Relaxed structures: P-3m1 Ho2O2Se(01-11) on R-3m Bi2Te3(0001)

4 cells of Ho2O2Se(01-11) on 7 of Bi2Te3(0001), with [2-1-10] along [10-10]; the film is strained by +2.5% and +0.4% in the plane and −0.8% along its normal. The learned potential PET-MAD placed the film on the substrate, for up to three pairs of terminations. DFT then relaxed up to 6 Å on each side of the interface, with the rest of the substrate held and the rest of the film rigid, and the same atoms of each slab alone.

The interface (42 Bi, 56 Ho, 56 O, 28 Se and 63 Te atoms), relaxed in r2SCAN+rVV10:
245
Lattice="0 7.6092 0 -15.3761 -3.8046 0 0 0 64" pbc="T T F"
Te -15.369 -3.8 6.808
Te -13.172 0.005 6.808
Te -8.779 0.005 6.808
Te -4.386 0.005 6.808
Te -10.976 3.81 6.808
Te -6.583 3.81 6.808
Te -2.189 3.81 6.808
Bi -13.173 -2.531 8.515
Bi -15.369 1.273 8.515
Bi -10.976 1.273 8.515
Bi -6.583 1.273 8.515
Bi -2.19 1.273 8.515
Bi -8.78 5.078 8.515
Bi -4.386 5.078 8.515
Te -15.373 -1.264 10.58
Te -10.979 -1.264 10.58
Te -6.586 -1.264 10.58
Te -13.176 2.54 10.58
Te -8.783 2.54 10.58
Te -4.39 2.54 10.58
Te -2.193 6.345 10.58
Bi -13.179 0 12.616
Bi -8.786 0 12.616
Bi -4.393 0 12.616
Bi 0 0 12.616
Bi -10.983 3.805 12.616
Bi -6.59 3.805 12.616
Bi -2.197 3.805 12.616
Te -13.179 -2.536 14.335
Te -10.983 1.268 14.335
Te -6.59 1.268 14.335
Te -2.197 1.268 14.335
Te -8.786 5.073 14.335
Te -4.393 5.073 14.335
Te 0 5.073 14.335
Te -10.983 -1.268 17.348
Te -6.59 -1.268 17.348
Te -13.179 2.536 17.348
Te -8.786 2.536 17.348
Te -4.393 2.536 17.348
Te 0 2.536 17.348
Te -2.197 6.341 17.348
Bi -13.18 0 19.067
Bi -8.786 0 19.067
Bi -4.393 0 19.067
Bi 0 0 19.067
Bi -10.983 3.805 19.067
Bi -6.59 3.805 19.067
Bi -2.197 3.805 19.067
Te -13.179 -2.536 21.105
Te -10.983 1.268 21.105
Te -6.59 1.268 21.105
Te -2.197 1.268 21.105
Te -8.786 5.073 21.105
Te -4.393 5.073 21.105
Te 0 5.073 21.105
Bi -10.983 -1.268 23.143
Bi -6.59 -1.268 23.143
Bi -13.179 2.536 23.143
Bi -8.786 2.536 23.143
Bi -4.393 2.536 23.143
Bi 0 2.536 23.143
Bi -2.197 6.341 23.143
Te -13.179 0 24.862
Te -8.786 0 24.862
Te -4.393 0 24.862
Te 0 0 24.862
Te -10.983 3.805 24.862
Te -6.59 3.805 24.862
Te -2.197 3.805 24.862
Te -13.179 -2.536 27.875
Te -10.983 1.268 27.875
Te -6.59 1.268 27.875
Te -2.197 1.268 27.875
Te -8.786 5.073 27.875
Te -4.393 5.073 27.875
Te 0 5.073 27.875
Bi -10.983 -1.268 29.594
Bi -6.59 -1.268 29.594
Bi -13.179 2.536 29.594
Bi -8.786 2.536 29.594
Bi -4.393 2.536 29.594
Bi 0 2.536 29.594
Bi -2.197 6.341 29.594
Te -8.773 0.016 31.592
Te -4.393 -0.025 31.628
Te -10.985 3.804 31.62
Te -6.611 3.841 31.613
Te -13.164 -0.015 31.662
Te -2.195 3.781 31.676
Te -0.007 7.573 31.67
Bi -4.358 5.066 33.649
Bi -13.171 -2.541 33.706
Bi -10.993 1.25 33.669
Bi -2.208 1.205 33.728
Bi -6.6 1.31 33.67
Bi -8.79 5.074 33.656
Bi -0.012 5.051 33.654
Te -6.617 -1.201 35.326
Te -11.019 -1.244 35.423
Te -13.129 2.483 35.391
Te -4.394 2.51 35.431
Te -0.022 2.451 35.392
Te -8.747 2.59 35.391
Te -2.199 6.264 35.41
O -14 -0.309 38.218
O -6.349 1.528 38.215
O -14.042 3.494 38.26
O -6.308 5.314 38.258
Se -2.018 3.498 38.628
Se -9.685 -2.287 38.662
Ho -14.976 -2.208 38.739
Ho -7.278 -0.379 38.734
Se -2.025 -0.305 38.7
Se -9.735 1.523 38.669
Ho -7.293 3.429 38.744
Ho -14.97 1.577 38.758
Ho -4.323 1.554 39.05
Ho -11.99 -0.333 39.063
Ho -12.006 3.469 39.086
Ho -4.301 5.339 39.104
O -12.93 -2.226 39.795
O -5.247 -0.354 39.792
O -12.938 1.572 39.803
O -5.247 3.428 39.806
O -7.829 -0.354 40.902
O -0.142 1.578 40.909
O -7.832 3.442 40.91
O -0.143 5.372 40.912
Ho -8.841 1.542 41.593
Ho -1.151 3.467 41.595
Ho -8.834 5.351 41.59
Ho -1.147 7.278 41.596
Se -11.131 -0.348 41.778
Se -3.441 1.558 41.773
Se -11.133 3.46 41.779
Se -3.446 5.361 41.788
Ho -13.466 -2.231 41.924
Ho -5.78 -0.347 41.922
Ho -13.467 1.568 41.931
Ho -5.782 3.448 41.93
O -14.469 -0.331 42.615
O -6.782 1.55 42.615
O -14.467 3.475 42.612
O -6.779 5.359 42.611
O -9.292 -2.259 43.833
O -1.604 -0.357 43.833
O -9.292 1.546 43.833
O -1.604 3.448 43.833
Ho -10.299 -0.369 44.557
Ho -2.611 1.533 44.557
Ho -10.299 3.435 44.557
Ho -2.611 5.338 44.557
Se -12.605 -2.248 44.682
Se -4.917 -0.345 44.682
Se -12.605 1.557 44.682
Se -4.917 3.459 44.682
Ho -14.909 -0.323 44.807
Ho -7.221 1.58 44.807
Ho -14.909 3.482 44.807
Ho -7.221 5.384 44.807
O -8.23 -0.334 45.531
O -0.542 1.568 45.531
O -8.23 3.471 45.531
O -0.542 5.373 45.531
O -10.764 -0.357 46.76
O -3.076 1.546 46.76
O -10.764 3.448 46.76
O -3.076 5.35 46.76
Ho -11.771 -2.272 47.485
Ho -4.083 -0.369 47.485
Ho -11.771 1.533 47.485
Ho -4.083 3.435 47.485
Se -14.077 -0.345 47.61
Se -6.389 1.557 47.61
Se -14.077 3.459 47.61
Se -6.389 5.361 47.61
Ho -8.693 -0.323 47.734
Ho -1.005 1.58 47.734
Ho -8.693 3.482 47.734
Ho -1.005 5.384 47.734
O -9.703 -2.236 48.458
O -2.014 -0.334 48.458
O -9.703 1.568 48.458
O -2.014 3.471 48.458
O -12.236 -2.259 49.688
O -4.548 -0.357 49.688
O -12.236 1.546 49.688
O -4.548 3.448 49.688
Ho -13.243 -0.369 50.413
Ho -5.555 1.533 50.413
Ho -13.243 3.435 50.413
Ho -5.555 5.338 50.413
Se -7.861 -0.345 50.537
Se -0.173 1.557 50.537
Se -7.861 3.459 50.537
Se -0.173 5.361 50.537
Ho -10.165 -2.225 50.662
Ho -2.478 -0.323 50.662
Ho -10.165 1.58 50.662
Ho -2.478 3.482 50.662
O -11.174 -0.334 51.386
O -3.486 1.568 51.386
O -11.174 3.471 51.386
O -3.486 5.373 51.386
O -13.682 -0.353 52.635
O -5.994 1.549 52.635
O -13.682 3.451 52.635
O -5.994 5.354 52.635
Ho -14.691 -2.254 53.324
Ho -7.003 -0.352 53.324
Ho -14.691 1.551 53.324
Ho -7.003 3.453 53.324
Se -9.335 -2.249 53.468
Se -1.647 -0.347 53.468
Se -9.335 1.555 53.468
Se -1.647 3.458 53.468
Ho -11.619 -0.346 53.669
Ho -3.931 1.557 53.669
Ho -11.619 3.459 53.669
Ho -3.931 5.361 53.669
O -12.637 -2.251 54.383
O -4.949 -0.349 54.383
O -12.637 1.553 54.383
O -4.949 3.455 54.383
O -15.223 -2.251 55.475
O -7.535 -0.348 55.475
O -15.223 1.554 55.475
O -7.535 3.456 55.475
Ho -8.495 1.554 56.204
Ho -0.807 3.456 56.204
Ho -8.495 5.359 56.204
Ho -0.807 7.261 56.204
Ho -13.192 -2.25 56.565
Ho -5.504 -0.347 56.565
Ho -13.192 1.555 56.565
Ho -5.504 3.457 56.565
Se -10.763 -0.347 56.669
Se -3.075 1.556 56.669
Se -10.763 3.458 56.669
Se -3.075 5.36 56.669
O -14.183 -0.348 57.141
O -6.495 1.554 57.141
O -14.183 3.457 57.141
O -6.495 5.359 57.141

The strained slab of P-3m1 Ho2O2Se(01-11) alone (56 Ho, 56 O and 28 Se atoms), relaxed in r2SCAN+rVV10:
140
Lattice="0 7.6092 0 -15.3761 -3.8046 0 0 0 33.6" pbc="T T F"
O -13.977 -0.34 7.383
O -6.289 1.562 7.384
O -13.977 3.465 7.383
O -6.289 5.367 7.383
Se -9.698 -2.242 7.816
Se -2.01 -0.34 7.816
Se -9.698 1.562 7.816
Se -2.01 3.465 7.816
Ho -14.944 -2.242 7.93
Ho -7.256 -0.34 7.93
Ho -14.943 1.562 7.93
Ho -7.255 3.465 7.93
Ho -11.973 -0.34 8.283
Ho -4.284 1.562 8.283
Ho -11.973 3.465 8.283
Ho -4.285 5.367 8.283
O -12.926 -2.242 8.995
O -5.238 -0.34 8.996
O -12.926 1.562 8.996
O -5.238 3.465 8.995
O -7.819 -0.339 10.087
O -0.131 1.564 10.087
O -7.819 3.466 10.087
O -0.131 5.368 10.087
Ho -8.831 1.561 10.775
Ho -1.143 3.463 10.775
Ho -8.831 5.366 10.775
Ho -1.143 7.268 10.775
Se -11.121 -0.341 10.975
Se -3.433 1.562 10.976
Se -11.121 3.464 10.975
Se -3.433 5.366 10.975
Ho -13.462 -2.239 11.122
Ho -5.774 -0.336 11.122
Ho -13.462 1.566 11.122
Ho -5.774 3.468 11.122
O -14.464 -0.335 11.8
O -6.776 1.567 11.8
O -14.463 3.47 11.8
O -6.776 5.372 11.8
O -9.284 -2.254 13.024
O -1.596 -0.352 13.024
O -9.284 1.551 13.024
O -1.596 3.453 13.024
Ho -10.291 -0.364 13.748
Ho -2.603 1.538 13.748
Ho -10.291 3.44 13.748
Ho -2.603 5.343 13.748
Se -12.597 -2.243 13.873
Se -4.909 -0.34 13.873
Se -12.597 1.562 13.873
Se -4.909 3.464 13.873
Ho -14.902 -0.318 13.998
Ho -7.214 1.585 13.998
Ho -14.902 3.487 13.998
Ho -7.214 5.389 13.998
O -8.223 -0.329 14.722
O -0.534 1.573 14.722
O -8.223 3.476 14.722
O -0.534 5.378 14.722
O -10.756 -0.352 15.951
O -3.068 1.551 15.951
O -10.756 3.453 15.951
O -3.068 5.355 15.951
Ho -11.764 -2.267 16.676
Ho -4.075 -0.364 16.676
Ho -11.764 1.538 16.676
Ho -4.075 3.44 16.676
Se -14.069 -0.34 16.801
Se -6.381 1.562 16.801
Se -14.069 3.464 16.801
Se -6.381 5.366 16.801
Ho -8.686 -0.318 16.925
Ho -0.998 1.585 16.925
Ho -8.686 3.487 16.925
Ho -0.998 5.389 16.925
O -9.695 -2.231 17.649
O -2.007 -0.329 17.649
O -9.695 1.573 17.649
O -2.007 3.476 17.649
O -12.229 -2.254 18.879
O -4.54 -0.352 18.879
O -12.229 1.551 18.879
O -4.54 3.453 18.879
Ho -13.236 -0.364 19.604
Ho -5.548 1.538 19.604
Ho -13.236 3.44 19.604
Ho -5.548 5.343 19.604
Se -7.853 -0.34 19.728
Se -0.165 1.562 19.728
Se -7.853 3.464 19.728
Se -0.165 5.367 19.728
Ho -10.158 -2.22 19.853
Ho -2.47 -0.318 19.853
Ho -10.158 1.585 19.853
Ho -2.47 3.487 19.853
O -11.167 -0.329 20.577
O -3.479 1.573 20.577
O -11.167 3.476 20.577
O -3.479 5.378 20.577
O -13.675 -0.348 21.826
O -5.986 1.554 21.826
O -13.675 3.457 21.826
O -5.986 5.359 21.826
Ho -14.683 -2.249 22.515
Ho -6.995 -0.346 22.515
Ho -14.683 1.556 22.515
Ho -6.995 3.458 22.515
Se -9.327 -2.244 22.659
Se -1.639 -0.342 22.659
Se -9.327 1.561 22.659
Se -1.639 3.463 22.659
Ho -11.611 -0.341 22.86
Ho -3.923 1.562 22.86
Ho -11.611 3.464 22.86
Ho -3.923 5.366 22.86
O -12.63 -2.246 23.574
O -4.941 -0.344 23.574
O -12.63 1.558 23.574
O -4.941 3.461 23.574
O -15.216 -2.246 24.666
O -7.528 -0.343 24.666
O -15.216 1.559 24.666
O -7.528 3.461 24.666
Ho -8.487 1.559 25.395
Ho -0.799 3.462 25.395
Ho -8.487 5.364 25.395
Ho -0.799 7.266 25.395
Ho -13.184 -2.245 25.756
Ho -5.496 -0.342 25.756
Ho -13.184 1.56 25.756
Ho -5.496 3.462 25.756
Se -10.755 -0.342 25.86
Se -3.067 1.561 25.86
Se -10.755 3.463 25.86
Se -3.067 5.365 25.86
O -14.175 -0.343 26.332
O -6.487 1.559 26.332
O -14.175 3.462 26.332
O -6.487 5.364 26.332
